Relaxed structures from a DFT study of a vacancy of S in free-standing monolayer 2H-WS2

They can include metastable forms and reference structures, such as a clean host or a free molecule. Learned potentials proposed many of the starting structures, and made any amorphous part.

A slab (S71W36, charge +2, net moment 2 μB), relaxed in r2SCAN+rVV10:
107
Lattice="19.0199 0 0 -9.5099 16.4717 0 0 0 19" pbc="T T F"
S 0 1.829 7.846
S 15.861 1.849 7.946
S -1.597 4.562 7.949
S -7.943 15.555 7.949
S 7.948 15.556 7.946
S 6.339 1.835 8.01
S 9.507 1.834 8.022
S 12.683 1.839 8.008
S 3.16 1.853 7.954
S 1.598 4.553 7.954
S 4.755 4.575 8.01
S 7.925 4.58 8.028
S 11.096 4.577 8.026
S 14.259 4.577 8.007
S -3.171 7.314 8.009
S -0.002 7.319 7.99
S 3.174 7.316 8.01
S 6.344 7.318 8.028
S 9.507 7.319 8.034
S 12.678 7.323 8.027
S -4.761 10.062 8.021
S -1.587 10.067 8.011
S 1.591 10.062 8.011
S 4.757 10.061 8.022
S 7.927 10.066 8.026
S 11.096 10.063 8.027
S -6.346 12.814 8.009
S -3.17 12.808 8.011
S -0.002 12.81 8.011
S 3.173 12.812 8.01
S 6.35 12.809 8.008
S 9.509 12.806 8.007
S -4.757 15.555 7.99
S -1.584 15.562 8.011
S 1.587 15.558 8.01
S 4.754 15.555 7.99
W 3.141 0.021 9.518
W 15.884 0.019 9.514
W 0.001 0.08 9.461
W -1.515 2.706 9.46
W 1.51 2.7 9.47
W 0.003 5.454 9.517
W 6.326 0.001 9.565
W 9.514 -0.001 9.576
W 12.691 0.005 9.563
W 4.736 2.741 9.56
W 7.918 2.748 9.583
W 11.101 2.743 9.582
W 14.29 2.743 9.555
W -3.158 5.471 9.557
W 3.157 5.475 9.56
W 6.329 5.484 9.586
W 9.513 5.487 9.593
W 12.687 5.488 9.584
W -4.748 8.23 9.583
W -1.582 8.226 9.564
W 1.579 8.221 9.565
W 4.754 8.227 9.583
W 7.923 8.24 9.593
W 11.095 8.236 9.593
W -6.342 10.99 9.583
W -3.173 10.979 9.576
W 0.004 10.976 9.572
W 3.171 10.984 9.576
W 6.342 10.987 9.582
W 9.512 10.988 9.584
W -7.935 13.747 9.557
W -4.761 13.733 9.564
W -1.587 13.731 9.572
W 1.587 13.727 9.571
W 4.766 13.733 9.563
W 7.936 13.749 9.556
S 3.069 1.83 11.075
S 6.314 1.824 11.131
S 9.509 1.825 11.141
S 12.711 1.829 11.128
S 15.957 1.828 11.07
S -1.534 4.489 11.07
S 1.534 4.485 11.074
S 4.728 4.56 11.132
S 7.918 4.572 11.15
S 11.106 4.568 11.149
S 14.287 4.56 11.129
S -3.15 7.296 11.13
S -0.002 7.277 11.109
S 3.152 7.3 11.131
S 12.689 7.319 11.149
S -4.754 10.066 11.142
S -1.582 10.058 11.132
S 1.585 10.053 11.132
S 4.75 10.066 11.141
S 7.925 10.079 11.149
S 11.098 10.075 11.149
S -6.352 12.841 11.13
S -3.175 12.817 11.131
S -0.001 12.81 11.133
S 3.179 12.822 11.132
S 6.355 12.838 11.128
S 9.508 12.839 11.129
S -7.973 15.644 11.07
S -4.793 15.576 11.109
S -1.595 15.562 11.132
S 1.599 15.558 11.132
S 4.793 15.578 11.105
S 7.977 15.65 11.07
S 6.334 7.315 11.15
S 9.508 7.319 11.154

A slab (S71W36, charge +1, net moment 1 μB), relaxed in r2SCAN+rVV10:
107
Lattice="19.0199 0 0 -9.5099 16.4717 0 0 0 19" pbc="T T F"
S 0.001 1.829 7.847
S 15.86 1.849 7.949
S -1.597 4.556 7.948
S 1.598 4.556 7.949
S 3.161 1.849 7.95
S 6.337 1.836 8.01
S 9.51 1.835 8.021
S 12.684 1.836 8.009
S 4.76 4.577 8.008
S 7.927 4.577 8.027
S 11.094 4.577 8.027
S 14.261 4.578 8.007
S -3.174 7.314 8.008
S 0.001 7.32 7.989
S 3.175 7.314 8.009
S 6.343 7.32 8.027
S 9.51 7.32 8.034
S 12.678 7.32 8.026
S -4.759 10.063 8.021
S -1.587 10.064 8.009
S 1.588 10.064 8.01
S 4.76 10.063 8.021
S 7.927 10.063 8.028
S 11.094 10.063 8.028
S -6.347 12.81 8.01
S -3.172 12.809 8.01
S 0 12.811 8.01
S 3.173 12.809 8.01
S 6.348 12.81 8.01
S 9.511 12.806 8.009
S -7.946 15.554 7.951
S -4.754 15.556 7.991
S -1.584 15.559 8.01
S 1.585 15.559 8.01
S 4.756 15.556 7.99
S 7.948 15.554 7.951
W 3.139 0.018 9.516
W 15.882 0.018 9.516
W 0.001 0.082 9.464
W -1.514 2.704 9.462
W 1.515 2.704 9.462
W 0.001 5.454 9.514
W 6.329 0.003 9.563
W 9.511 0.001 9.574
W 12.692 0.003 9.562
W 4.731 2.744 9.556
W 7.918 2.743 9.581
W 11.103 2.743 9.581
W 14.29 2.744 9.555
W -3.156 5.469 9.555
W 3.157 5.469 9.556
W 6.334 5.486 9.583
W 9.511 5.489 9.592
W 12.687 5.486 9.583
W -4.75 8.23 9.58
W -1.582 8.223 9.561
W 1.583 8.223 9.561
W 4.751 8.23 9.581
W 7.924 8.236 9.592
W 11.098 8.236 9.592
W -6.342 10.987 9.582
W -3.17 10.98 9.574
W 0.001 10.978 9.569
W 3.171 10.98 9.574
W 6.343 10.987 9.582
W 9.511 10.989 9.584
W -7.935 13.747 9.557
W -4.763 13.734 9.563
W -1.587 13.727 9.57
W 1.588 13.727 9.57
W 4.764 13.734 9.563
W 7.936 13.747 9.557
S 3.067 1.829 11.07
S 6.311 1.827 11.127
S 9.511 1.826 11.139
S 12.711 1.827 11.126
S 15.953 1.829 11.069
S -1.532 4.487 11.069
S 1.533 4.487 11.069
S 4.731 4.561 11.127
S 7.918 4.569 11.147
S 11.104 4.569 11.146
S 14.29 4.561 11.126
S -3.152 7.296 11.125
S 0 7.277 11.104
S 3.153 7.296 11.126
S 6.331 7.316 11.147
S 12.69 7.316 11.146
S -4.751 10.067 11.139
S -1.581 10.054 11.128
S 1.582 10.054 11.128
S 4.752 10.067 11.139
S 7.924 10.075 11.147
S 11.097 10.075 11.147
S -6.351 12.838 11.127
S -3.177 12.818 11.129
S 0.001 12.811 11.13
S 3.178 12.818 11.128
S 6.352 12.838 11.127
S 9.511 12.839 11.128
S -7.975 15.646 11.071
S -4.791 15.578 11.106
S -1.595 15.559 11.129
S 1.596 15.559 11.128
S 4.793 15.578 11.105
S 7.976 15.646 11.07
S 9.511 7.32 11.153

A slab (S71W36), relaxed in r2SCAN+rVV10:
107
Lattice="19.0199 0 0 -9.5099 16.4717 0 0 0 19" pbc="T T F"
S 0 1.83 7.844
S 3.161 1.85 7.949
S 15.859 1.85 7.948
S -1.597 4.557 7.948
S 1.598 4.557 7.948
S -7.946 15.554 7.949
S 7.948 15.554 7.948
S 6.338 1.837 8.007
S 9.51 1.835 8.02
S 12.683 1.837 8.006
S 4.76 4.578 8.005
S 7.927 4.578 8.026
S 11.094 4.578 8.025
S 14.26 4.578 8.005
S -3.175 7.315 8.006
S 0 7.322 7.987
S 3.175 7.315 8.006
S 6.343 7.32 8.026
S 9.51 7.321 8.032
S 12.677 7.321 8.025
S -4.759 10.063 8.02
S -1.587 10.065 8.009
S 1.588 10.065 8.009
S 4.76 10.063 8.02
S 7.927 10.064 8.026
S 11.094 10.064 8.026
S -6.347 12.81 8.007
S -3.172 12.81 8.01
S 0 12.811 8.011
S 3.173 12.809 8.009
S 6.348 12.81 8.007
S 9.51 12.805 8.005
S -4.754 15.556 7.988
S -1.584 15.56 8.01
S 1.585 15.559 8.009
S 4.754 15.556 7.988
W 3.139 0.018 9.515
W 15.881 0.018 9.514
W 0 0.083 9.461
W -1.513 2.704 9.46
W 1.513 2.704 9.461
W 0 5.454 9.514
W 6.329 0.005 9.563
W 9.51 0.001 9.575
W 12.692 0.005 9.562
W 4.731 2.745 9.555
W 7.918 2.744 9.582
W 11.103 2.744 9.581
W 14.29 2.745 9.555
W -3.158 5.469 9.554
W 3.159 5.469 9.555
W 6.334 5.487 9.583
W 9.51 5.489 9.592
W 12.686 5.487 9.583
W -4.75 8.23 9.581
W -1.583 8.223 9.562
W 1.584 8.224 9.562
W 4.751 8.23 9.581
W 7.924 8.236 9.592
W 11.097 8.236 9.592
W -6.342 10.988 9.581
W -3.171 10.98 9.575
W 0 10.977 9.571
W 3.172 10.98 9.575
W 6.343 10.988 9.582
W 9.51 10.988 9.583
W -7.937 13.747 9.555
W -4.764 13.734 9.563
W -1.588 13.728 9.571
W 1.588 13.728 9.571
W 4.765 13.734 9.562
W 7.938 13.747 9.555
S 3.068 1.829 11.071
S 6.31 1.828 11.129
S 9.51 1.828 11.141
S 12.711 1.828 11.129
S 15.953 1.829 11.071
S -1.533 4.487 11.071
S 1.533 4.487 11.071
S 4.732 4.562 11.13
S 7.917 4.57 11.149
S 11.103 4.57 11.149
S 14.289 4.562 11.129
S -3.153 7.295 11.128
S 0 7.277 11.105
S 3.153 7.295 11.129
S 6.332 7.317 11.149
S 12.689 7.316 11.149
S -4.753 10.067 11.141
S -1.582 10.054 11.13
S 1.583 10.054 11.13
S 4.753 10.067 11.141
S 7.924 10.076 11.149
S 11.096 10.075 11.149
S -6.353 12.839 11.129
S -3.179 12.819 11.131
S 0 12.811 11.132
S 3.179 12.819 11.13
S 6.354 12.839 11.129
S 9.51 12.838 11.13
S -7.975 15.646 11.071
S -4.793 15.578 11.106
S -1.596 15.56 11.131
S 1.597 15.56 11.13
S 4.793 15.578 11.105
S 7.976 15.646 11.071
S 9.51 7.321 11.156

A slab (S71W36), relaxed in HSE06:
107
Lattice="18.9535 0 0 -9.4768 16.4142 0 0 0 19" pbc="T T F"
S 0 1.824 7.853
S 3.149 1.845 7.951
S 6.315 1.831 8.008
S 9.477 1.829 8.021
S 12.639 1.831 8.008
S 15.805 1.845 7.952
S -1.594 4.541 7.951
S 1.593 4.54 7.952
S 4.743 4.562 8.008
S 7.899 4.562 8.027
S 11.055 4.562 8.027
S 14.21 4.562 8.008
S -3.164 7.289 8.008
S 0 7.296 7.989
S 3.164 7.289 8.008
S 6.321 7.295 8.027
S 9.477 7.295 8.034
S 12.633 7.295 8.027
S -4.743 10.028 8.021
S -1.582 10.029 8.01
S 1.582 10.029 8.01
S 4.743 10.028 8.021
S 7.899 10.028 8.027
S 11.054 10.028 8.027
S -6.326 12.765 8.008
S -3.162 12.765 8.01
S 0 12.766 8.011
S 3.162 12.765 8.01
S 6.326 12.765 8.008
S 9.477 12.761 8.008
S -7.921 15.5 7.952
S -4.738 15.502 7.989
S -1.579 15.505 8.01
S 1.579 15.505 8.01
S 4.738 15.502 7.989
S 7.921 15.5 7.952
W 3.128 0.018 9.512
W 15.826 0.018 9.512
W 0 0.08 9.461
W -1.51 2.696 9.46
W 1.51 2.695 9.46
W 0 5.436 9.512
W 6.307 0.004 9.559
W 9.477 0.001 9.571
W 12.647 0.005 9.559
W 4.714 2.736 9.553
W 7.89 2.735 9.578
W 11.064 2.735 9.578
W 14.239 2.736 9.553
W -3.148 5.45 9.553
W 3.147 5.45 9.553
W 6.312 5.468 9.58
W 9.477 5.47 9.589
W 12.641 5.468 9.58
W -4.734 8.201 9.578
W -1.578 8.195 9.559
W 1.578 8.195 9.559
W 4.734 8.201 9.578
W 7.896 8.208 9.589
W 11.057 8.208 9.589
W -6.321 10.95 9.578
W -3.16 10.942 9.571
W 0 10.939 9.567
W 3.16 10.942 9.571
W 6.321 10.95 9.578
W 9.477 10.949 9.58
W -7.91 13.699 9.553
W -4.748 13.686 9.559
W -1.583 13.68 9.567
W 1.583 13.68 9.567
W 4.748 13.686 9.559
W 7.91 13.699 9.553
S 3.059 1.822 11.066
S 6.288 1.822 11.121
S 9.477 1.821 11.133
S 12.666 1.822 11.121
S 15.895 1.822 11.066
S -1.528 4.474 11.066
S 1.528 4.473 11.065
S 4.715 4.546 11.123
S 14.238 4.546 11.123
S 7.889 4.554 11.141
S 11.064 4.554 11.141
S -3.142 7.27 11.121
S 0 7.252 11.097
S 3.142 7.27 11.121
S 6.309 7.291 11.141
S 9.477 7.295 11.147
S 12.644 7.291 11.141
S -4.736 10.032 11.133
S -1.577 10.019 11.122
S 1.577 10.019 11.122
S 4.736 10.032 11.133
S 7.896 10.04 11.141
S 11.057 10.04 11.141
S -6.331 12.793 11.121
S -3.168 12.774 11.122
S 0 12.766 11.123
S 3.168 12.774 11.122
S 6.331 12.793 11.121
S 9.477 12.793 11.123
S -4.776 15.524 11.097
S -1.591 15.506 11.121
S 1.591 15.506 11.122
S 4.776 15.524 11.097
S -7.946 15.589 11.066
S 7.946 15.59 11.066

A slab (S71W36, charge -1, net moment 1 μB), relaxed in r2SCAN+rVV10:
107
Lattice="19.0199 0 0 -9.5099 16.4717 0 0 0 19" pbc="T T F"
S 0.011 1.839 7.843
S 3.201 1.831 7.92
S 15.843 1.841 7.942
S 1.6 4.596 7.923
S 6.352 1.832 7.998
S 9.514 1.833 8.018
S 12.68 1.834 8.006
S -1.591 4.548 7.961
S 4.771 4.584 7.99
S 7.936 4.58 8.021
S 11.1 4.578 8.028
S 14.265 4.576 8.012
S -3.172 7.31 8.016
S -0.003 7.319 7.993
S 3.178 7.328 7.999
S 6.349 7.328 8.022
S 9.517 7.325 8.036
S 12.682 7.322 8.035
S -4.76 10.064 8.032
S -1.591 10.062 8.019
S 1.583 10.064 8.012
S 4.76 10.068 8.02
S 7.93 10.07 8.03
S 11.096 10.07 8.036
S -6.351 12.816 8.017
S -3.175 12.806 8.019
S -0.006 12.806 8.015
S 3.165 12.805 8.009
S 6.347 12.812 8.009
S 9.511 12.814 8.016
S 4.738 15.546 7.979
S -7.955 15.569 7.966
S -4.755 15.551 7.991
S -1.586 15.553 8.01
S 1.577 15.554 8.008
S 7.938 15.553 7.95
W 1.575 2.726 9.412
W 3.146 0.027 9.514
W 15.855 0.006 9.511
W -0.054 0.109 9.476
W 17.483 2.642 9.465
W 4.744 2.745 9.536
W 0.01 5.451 9.515
W 3.165 5.478 9.536
W 6.332 0.003 9.561
W 9.508 -0.002 9.575
W 12.683 -0.001 9.56
W 7.923 2.744 9.577
W 11.103 2.742 9.582
W 14.286 2.737 9.556
W -3.153 5.462 9.559
W 6.34 5.49 9.574
W 9.515 5.49 9.592
W 12.69 5.484 9.588
W -4.746 8.228 9.592
W -1.581 8.221 9.571
W 1.584 8.224 9.562
W 4.753 8.234 9.578
W 7.927 8.241 9.593
W 11.1 8.239 9.599
W -6.342 10.993 9.593
W -3.171 10.979 9.586
W -0.002 10.975 9.577
W 3.168 10.978 9.576
W 6.341 10.991 9.584
W 9.51 10.995 9.591
W -4.764 13.736 9.571
W -1.59 13.726 9.576
W 1.583 13.724 9.572
W 4.756 13.73 9.561
W -7.94 13.758 9.563
W 7.93 13.753 9.561
S 3.083 1.845 11.061
S 6.313 1.832 11.122
S 9.51 1.826 11.139
S 12.707 1.822 11.129
S 15.936 1.803 11.087
S -1.528 4.454 11.064
S 1.556 4.482 11.056
S 4.735 4.563 11.111
S 7.918 4.571 11.143
S 14.294 4.554 11.132
S -3.148 7.286 11.137
S 0.005 7.269 11.107
S 3.158 7.293 11.122
S 6.333 7.316 11.144
S -1.582 10.051 11.14
S 1.583 10.051 11.134
S 4.752 10.067 11.141
S -6.356 12.848 11.139
S -3.179 12.82 11.14
S -0.001 12.809 11.137
S 3.174 12.815 11.131
S 6.347 12.84 11.131
S 9.507 12.849 11.136
S -4.793 15.585 11.107
S -1.597 15.561 11.133
S 1.591 15.557 11.13
S 4.777 15.57 11.105
S -7.994 15.67 11.069
S 7.946 15.652 11.088
S 11.104 4.567 11.15
S 9.511 7.321 11.157
S 12.691 7.314 11.155
S -4.753 10.067 11.151
S 7.923 10.078 11.152
S 11.095 10.079 11.157

A slab (S71W36, charge -1, net moment 1 μB), relaxed in HSE06:
107
Lattice="18.9535 0 0 -9.4768 16.4142 0 0 0 19" pbc="T T F"
S 0 1.839 7.85
S 3.19 1.828 7.925
S 15.764 1.828 7.925
S -1.59 4.558 7.945
S 1.589 4.559 7.944
S 6.328 1.826 8.002
S 9.476 1.825 8.018
S 12.625 1.826 8.001
S 4.749 4.566 8.002
S 7.901 4.564 8.025
S 11.051 4.564 8.024
S 14.204 4.565 8.001
S -3.165 7.294 8.009
S 0 7.29 7.998
S 3.164 7.294 8.01
S 6.322 7.301 8.031
S 9.476 7.302 8.038
S 12.63 7.301 8.03
S -4.745 10.031 8.029
S -1.582 10.026 8.018
S 1.581 10.026 8.019
S 4.744 10.031 8.03
S 7.9 10.037 8.038
S 11.052 10.037 8.037
S -6.33 12.771 8.017
S -3.16 12.759 8.016
S 0 12.759 8.017
S 3.159 12.759 8.017
S 6.329 12.772 8.019
S 9.476 12.773 8.022
S -7.926 15.513 7.967
S -4.728 15.492 7.985
S -1.575 15.497 8.009
S 1.575 15.497 8.009
S 4.728 15.492 7.986
S 7.926 15.513 7.968
W 1.573 2.667 9.429
W 17.381 2.667 9.43
W 3.148 0.018 9.508
W 15.804 0.019 9.509
W 0.001 0.123 9.485
W 4.728 2.73 9.542
W 14.225 2.73 9.542
W 0 5.428 9.516
W 3.151 5.45 9.544
W 15.802 5.45 9.543
W 6.314 0 9.556
W 12.639 0 9.556
W 7.894 2.733 9.574
W 11.058 2.733 9.574
W 6.315 5.469 9.578
W 9.476 5.472 9.588
W 12.637 5.469 9.577
W -4.735 8.202 9.582
W -1.578 8.192 9.565
W 1.577 8.192 9.566
W 4.734 8.202 9.583
W 7.896 8.212 9.595
W 11.056 8.212 9.594
W -3.159 10.939 9.579
W 0 10.935 9.576
W 3.158 10.94 9.58
W -6.321 10.955 9.587
W 6.32 10.955 9.588
W 9.476 10.958 9.592
W -7.909 13.71 9.564
W -4.743 13.685 9.563
W -1.581 13.676 9.571
W 1.58 13.676 9.571
W 4.743 13.685 9.565
W 7.909 13.71 9.564
W 0 16.412 9.57
S -1.545 4.447 11.049
S 1.544 4.446 11.049
S 3.084 1.815 11.07
S 6.294 1.82 11.116
S 9.476 1.819 11.13
S 12.658 1.82 11.116
S 15.868 1.815 11.071
S 4.717 4.542 11.113
S 14.236 4.542 11.112
S 7.89 4.553 11.139
S 11.063 4.553 11.138
S -0.001 7.24 11.101
S -3.144 7.262 11.122
S 3.143 7.262 11.123
S 6.31 7.289 11.143
S 12.643 7.289 11.142
S -4.737 10.031 11.139
S -1.578 10.014 11.13
S 1.576 10.014 11.131
S 4.736 10.031 11.141
S 7.896 10.044 11.15
S 11.057 10.044 11.149
S -6.329 12.801 11.129
S -3.166 12.772 11.128
S -0.001 12.764 11.13
S 3.164 12.772 11.129
S 6.329 12.801 11.13
S 9.477 12.806 11.134
S -4.766 15.523 11.097
S -1.588 15.504 11.123
S 1.587 15.504 11.123
S 4.765 15.523 11.098
S -7.937 15.611 11.075
S 7.937 15.612 11.075
S 9.477 7.296 11.15

A slab (S71W36, charge -2), relaxed in r2SCAN+rVV10:
107
Lattice="19.0199 0 0 -9.5099 16.4717 0 0 0 19" pbc="T T F"
S 0.009 1.847 7.832
S 3.226 1.834 7.903
S 15.819 1.83 7.94
S 1.612 4.601 7.915
S 6.362 1.833 7.995
S 9.515 1.832 8.023
S 12.674 1.832 8.012
S -1.588 4.529 7.973
S 4.782 4.591 7.984
S 7.942 4.583 8.026
S 11.103 4.58 8.037
S 14.267 4.574 8.022
S -3.169 7.306 8.023
S -0.003 7.313 7.992
S 3.182 7.332 7.998
S 6.354 7.335 8.029
S 9.52 7.331 8.048
S 12.684 7.323 8.048
S -4.761 10.064 8.043
S -1.592 10.058 8.025
S 1.581 10.062 8.015
S 4.762 10.07 8.028
S 7.933 10.078 8.043
S -6.354 12.824 8.026
S -3.176 12.803 8.024
S -0.008 12.802 8.019
S 3.16 12.799 8.014
S 6.346 12.815 8.019
S 9.511 12.826 8.031
S -4.751 15.549 7.984
S -1.585 15.55 8.011
S 1.571 15.549 8.011
S 4.721 15.536 7.975
S -7.969 15.587 7.983
S 7.928 15.554 7.962
S 11.096 10.076 8.051
W 1.599 2.718 9.376
W 3.166 0.047 9.505
W 18.91 0.153 9.503
W 17.456 2.575 9.473
W 4.754 2.747 9.527
W 0.029 5.445 9.51
W 3.172 5.48 9.528
W 6.313 16.468 9.515
W 6.333 0.001 9.559
W 7.925 2.744 9.58
W 11.101 2.74 9.589
W 14.278 2.729 9.563
W -3.148 5.457 9.563
W 6.346 5.494 9.576
W 9.518 5.492 9.601
W 12.692 5.483 9.599
W -4.741 8.227 9.602
W -1.579 8.217 9.576
W 1.582 8.221 9.563
W 4.753 8.234 9.583
W 7.929 8.246 9.603
W 11.102 8.243 9.612
W -6.34 11.001 9.604
W -3.17 10.978 9.593
W -0.003 10.971 9.582
W 3.165 10.975 9.582
W 6.339 10.995 9.594
W 9.51 11.004 9.605
W -4.762 13.739 9.575
W -1.591 13.724 9.58
W 1.578 13.72 9.576
W 4.747 13.728 9.567
W -7.938 13.771 9.57
W 7.923 13.759 9.573
W -0.006 16.468 9.578
W 3.164 16.464 9.564
S 1.568 4.458 11.042
S 6.312 1.83 11.122
S 9.507 1.824 11.144
S 12.7 1.817 11.136
S 15.913 1.78 11.112
S 3.083 1.855 11.055
S -1.52 4.425 11.053
S 4.739 4.563 11.105
S 7.919 4.571 11.148
S 14.3 4.551 11.138
S -3.141 7.281 11.145
S 0.009 7.257 11.107
S 3.156 7.288 11.124
S 6.333 7.318 11.149
S -1.58 10.047 11.146
S 1.581 10.044 11.138
S 4.749 10.065 11.147
S -3.179 12.821 11.145
S -0.005 12.806 11.141
S 3.167 12.811 11.137
S 6.34 12.843 11.141
S -6.355 12.859 11.148
S 9.509 12.865 11.146
S -4.793 15.592 11.106
S -1.601 15.56 11.135
S 1.583 15.553 11.134
S 4.758 15.562 11.114
S -8.001 15.701 11.065
S 7.918 15.66 11.112
S 11.105 4.566 11.159
S 9.512 7.324 11.167
S 12.695 7.314 11.165
S -4.751 10.068 11.16
S 7.922 10.084 11.163
S 11.097 10.086 11.168

A slab (S71W36, charge -2, net moment 2 μB), relaxed in r2SCAN+rVV10:
107
Lattice="19.0199 0 0 -9.5099 16.4717 0 0 0 19" pbc="T T F"
S 0 1.83 7.848
S 3.186 1.831 7.929
S 15.834 1.831 7.93
S -1.595 4.588 7.929
S 1.594 4.587 7.93
S -7.919 15.542 7.93
S 7.918 15.541 7.929
S 6.343 1.831 8.003
S 9.51 1.831 8.021
S 12.677 1.831 8.003
S 4.759 4.577 8
S 7.926 4.575 8.025
S 11.093 4.575 8.025
S 14.26 4.577 8
S -3.173 7.322 8.003
S 0 7.33 7.985
S 3.173 7.322 8.003
S 6.341 7.321 8.025
S 9.51 7.32 8.032
S 12.679 7.321 8.025
S -4.757 10.065 8.021
S -1.587 10.07 8.01
S 1.586 10.07 8.01
S 4.756 10.064 8.021
S 7.925 10.064 8.025
S 11.095 10.064 8.025
S -6.34 12.807 8.003
S -3.167 12.807 8.01
S 0 12.811 8.014
S 3.166 12.807 8.01
S 6.34 12.807 8.003
S 9.51 12.806 8
S -4.747 15.551 7.985
S -1.581 15.555 8.01
S 1.58 15.555 8.01
S 4.746 15.551 7.985
W -0.002 0.044 9.434
W -1.547 2.724 9.434
W 1.548 2.721 9.434
W 3.146 0.014 9.506
W 15.874 0.013 9.506
W 4.733 2.737 9.543
W 14.287 2.737 9.543
W -3.152 5.474 9.543
W -0.001 5.462 9.506
W 3.152 5.474 9.543
W -7.93 13.749 9.543
W 7.929 13.749 9.543
W 7.919 2.741 9.58
W 11.101 2.741 9.58
W 6.332 5.485 9.578
W 9.51 5.487 9.59
W 12.688 5.485 9.578
W -4.749 8.232 9.58
W -1.581 8.231 9.56
W 1.581 8.231 9.56
W 4.748 8.231 9.58
W 7.922 8.237 9.59
W 11.097 8.237 9.59
W -6.34 10.988 9.58
W -3.169 10.981 9.577
W 0 10.979 9.574
W 3.168 10.981 9.577
W 6.34 10.988 9.58
W 9.51 10.989 9.578
W -4.757 13.731 9.56
W -1.587 13.727 9.574
W 1.586 13.726 9.574
W 4.756 13.731 9.56
W -3.175 16.47 9.56
W 0 16.469 9.577
W 3.175 16.47 9.56
S 3.068 1.831 11.066
S 6.308 1.825 11.125
S 9.51 1.826 11.14
S 12.712 1.825 11.124
S 15.953 1.831 11.065
S -1.535 4.485 11.066
S 1.535 4.484 11.065
S 4.724 4.557 11.115
S 7.914 4.569 11.145
S 11.105 4.569 11.145
S 14.296 4.557 11.115
S -3.15 7.294 11.124
S 0 7.278 11.098
S 3.15 7.294 11.124
S 6.329 7.314 11.145
S 12.69 7.314 11.145
S -4.752 10.067 11.14
S -1.583 10.055 11.133
S 1.582 10.055 11.133
S 4.752 10.067 11.14
S 7.924 10.078 11.145
S 11.095 10.078 11.145
S -6.353 12.841 11.124
S -3.177 12.818 11.133
S 0 12.811 11.135
S 3.177 12.818 11.133
S 6.352 12.841 11.124
S 9.51 12.846 11.115
S -7.978 15.645 11.065
S -4.792 15.577 11.099
S -1.595 15.559 11.133
S 1.595 15.558 11.133
S 4.791 15.577 11.098
S 7.977 15.644 11.066
S 9.51 7.32 11.152

A slab (S71W36), relaxed in rev-vdW-DF2:
107
Lattice="19.0394 0 0 -9.5197 16.4886 0 0 0 19" pbc="T T F"
S 0 1.832 7.832
S 3.165 1.853 7.937
S 15.875 1.853 7.937
S -1.6 4.562 7.936
S 1.601 4.562 7.937
S -7.955 15.57 7.937
S 7.956 15.57 7.937
S 6.344 1.839 7.994
S 9.52 1.837 8.007
S 12.695 1.839 7.993
S 4.765 4.583 7.993
S 7.934 4.582 8.013
S 11.105 4.583 8.012
S 14.275 4.583 7.992
S -3.178 7.323 7.993
S 0 7.329 7.975
S 3.179 7.323 7.994
S 6.349 7.328 8.013
S 9.52 7.328 8.019
S 12.69 7.328 8.012
S -4.765 10.074 8.007
S -1.589 10.075 7.996
S 1.59 10.075 7.996
S 4.765 10.074 8.007
S 7.935 10.074 8.013
S 11.105 10.074 8.012
S -6.354 12.823 7.994
S -3.176 12.823 7.997
S 0 12.825 7.998
S 3.176 12.823 7.996
S 6.354 12.823 7.994
S 9.52 12.819 7.993
S -4.759 15.572 7.976
S -1.586 15.576 7.997
S 1.586 15.576 7.996
S 4.759 15.572 7.975
W 3.142 0.018 9.515
W 15.897 0.018 9.514
W 0 0.083 9.463
W -1.515 2.707 9.462
W 1.515 2.707 9.463
W 0 5.46 9.514
W 6.335 0.005 9.563
W 9.52 0.001 9.575
W 12.704 0.005 9.562
W 4.736 2.748 9.556
W 7.926 2.747 9.582
W 11.114 2.747 9.581
W 14.303 2.748 9.555
W -3.161 5.476 9.555
W 3.161 5.476 9.555
W 6.341 5.493 9.583
W 9.52 5.495 9.592
W 12.699 5.493 9.582
W -4.755 8.239 9.581
W -1.585 8.232 9.562
W 1.585 8.232 9.562
W 4.755 8.239 9.581
W 7.932 8.245 9.592
W 11.108 8.245 9.592
W -6.349 10.999 9.581
W -3.175 10.992 9.575
W 0 10.989 9.57
W 3.175 10.992 9.575
W 6.349 10.999 9.581
W 9.52 10.999 9.583
W -4.769 13.748 9.563
W -1.59 13.742 9.571
W 1.59 13.742 9.57
W 4.769 13.748 9.562
W -7.944 13.761 9.556
W 7.944 13.761 9.555
S 3.072 1.831 11.085
S 6.317 1.83 11.142
S 12.723 1.83 11.141
S 15.967 1.831 11.084
S -1.536 4.493 11.084
S 1.536 4.493 11.085
S 4.737 4.567 11.142
S 14.303 4.567 11.142
S -3.157 7.303 11.141
S 0 7.284 11.117
S 3.157 7.303 11.142
S -1.584 10.065 11.142
S 1.584 10.065 11.143
S -3.182 12.832 11.143
S 0 12.824 11.144
S 3.182 12.832 11.143
S -6.36 12.851 11.142
S 6.36 12.851 11.142
S 9.52 12.851 11.142
S -4.798 15.595 11.118
S -1.598 15.576 11.143
S 1.598 15.576 11.143
S 4.798 15.595 11.117
S -7.983 15.66 11.085
S 7.983 15.66 11.085
S 9.52 1.83 11.154
S 7.925 4.575 11.161
S 11.114 4.575 11.161
S 6.338 7.324 11.161
S 9.52 7.328 11.168
S 12.702 7.324 11.161
S -4.758 10.077 11.153
S 4.758 10.078 11.154
S 7.932 10.086 11.161
S 11.107 10.086 11.161
